Relaxed point defects in Ag2ZnSnSeS3 (Cm)

Each is one defect in a periodic cell, named by the atoms that it adds and removes. Nearby atoms may have rearranged, and its site needn't be the most stable one. Unless it was free, the lattice is the bulk crystal's, which may come from another functional.

One Se vacancy (Ag16S24Se7Sn8Zn8), relaxed in r2SCANh:
63
Lattice="-7.9013 7.7731 -0.0023 0 15.5462 0 0.0138 -7.7731 -12.3274" pbc="T T T"
Ag -0.19 -6.021 -12.297
Ag -7.854 5.956 -12.322
Ag -0.192 6.025 -12.3
Ag -7.854 9.594 -12.321
Ag -3.779 5.754 -12.237
Ag -3.781 9.801 -12.239
S -5.922 1.934 -10.774
S -5.924 13.619 -10.773
S -1.924 -1.984 -10.683
S -1.924 1.991 -10.682
S -5.88 5.821 -10.691
S -5.88 9.733 -10.69
S -1.914 5.921 -10.494
S -1.916 9.632 -10.495
Zn -5.35 0.004 -9.706
Zn -5.778 7.777 -9.351
Zn -1.845 -3.918 -9.315
Sn -1.878 0.003 -9.287
Sn -5.857 3.86 -9.268
Zn -1.846 3.925 -9.315
Sn -5.857 11.694 -9.267
Sn -1.711 7.778 -8.797
S -3.918 0.002 -7.953
S -7.853 3.686 -7.88
S -3.999 7.776 -7.882
S -7.854 11.865 -7.878
Se -3.823 3.851 -7.785
Se -7.753 7.777 -7.8
Se -3.822 11.701 -7.785
Ag -0.244 6.349 -6.63
Ag -0.241 9.202 -6.626
Ag -7.879 5.605 -6.219
Ag -7.881 9.946 -6.218
Ag -4.064 1.81 -6.07
Ag -3.951 5.982 -6.119
Ag -3.954 9.57 -6.118
Ag -4.064 13.739 -6.067
S -6.141 13.625 -4.66
S -6.141 17.471 -4.662
S -1.969 1.926 -4.611
S -1.92 5.887 -4.591
S -1.922 9.666 -4.591
S -1.968 13.628 -4.611
S -5.937 5.8 -4.54
S -5.939 9.753 -4.538
Zn -1.948 0.004 -3.234
Zn -5.917 3.839 -3.228
Sn -1.973 3.897 -3.192
Zn -1.946 7.777 -3.177
Zn -5.916 11.713 -3.227
Sn -1.974 11.656 -3.192
Sn -5.99 15.549 -3.192
Sn -5.943 7.776 -3.133
S -0.069 0.003 -1.813
S -3.982 3.802 -1.841
S -0.049 7.776 -1.77
S -3.981 11.751 -1.84
Se -7.855 11.629 -1.665
Se -3.92 15.55 -1.718
Se -7.855 19.467 -1.665
Se -3.89 7.776 -1.635
Ag -3.903 5.59 -0.032
Ag -3.901 9.961 -0.034
